Relaxed crystal structures

Cs3As (Pm-3m), relaxed in r2SCAN+rVV10:
{"group": "Pm-3m", "cell": {"a": 5.526}, "sites": [["As", "1a", 0, 0, 0], ["Cs", "3c", 0, 0.5, 0.5]]}

Cs3As (I4/mcm), relaxed in r2SCAN+rVV10:
{"group": "I4/mcm", "cell": {"a": 9.155, "c": 26.814}, "sites": [["Cs", "4c", 0, 0, 0], ["Cs", "16l", 0.1787, 0.6787, 0.0884], ["Cs", "4a", 0, 0, 0.25], ["As", "8h", 0.4019, 0.9019, 0]]}

Cs3As (P63/m), relaxed in r2SCAN+rVV10:
{"group": "P6_3/m", "cell": {"a": 9.039, "c": 5.745}, "sites": [["As", "2c", "1/3", "2/3", 0.25], ["Cs", "6h", 0.3905, 0.2923, 0.25]]}

Cs3As (P63/mmc), relaxed in r2SCAN+rVV10:
{"group": "P6_3/mmc", "cell": {"a": 6.233, "c": 11.123}, "sites": [["Cs", "2b", 0, 0, 0.25], ["Cs", "4f", "1/3", "2/3", 0.5818], ["As", "2c", "1/3", "2/3", 0.25]]}

Cs3As (Im-3), relaxed in r2SCAN+rVV10:
{"group": "Im-3", "cell": {"a": 13.17}, "sites": [["As", "8c", 0.25, 0.25, 0.25], ["Cs", "24g", 0, 0.3137, 0.1691]]}

Cs3As (I4/m), relaxed in r2SCAN+rVV10:
{"group": "I4/m", "cell": {"a": 17.651, "c": 5.877}, "sites": [["As", "8h", 0.3639, 0.1624, 0], ["Cs", "8h", 0.963, 0.6045, 0], ["Cs", "8h", 0.7499, 0.5576, 0], ["Cs", "8h", 0.8334, 0.7876, 0]]}

Cs3As (R-3), relaxed in r2SCAN+rVV10:
{"group": "R-3", "cell": {"a": 37.941, "c": 5.373}, "sites": [["As", "18f", 0.4254, -0.0054, 0.2589], ["Cs", "18f", 0.3961, 0.0391, 0.7923], ["Cs", "18f", 0.3926, 0.924, 0.7369], ["Cs", "18f", 0.5007, 0.0434, 0.7537]]}

Cs3As (I4/mcm), relaxed in r2SCAN+rVV10:
{"group": "I4/mcm", "cell": {"a": 7.928, "c": 11.242}, "sites": [["As", "4b", 0, 0.5, 0.25], ["Cs", "4a", 0, 0, 0.25], ["Cs", "8h", 0.1947, 0.6947, 0]]}
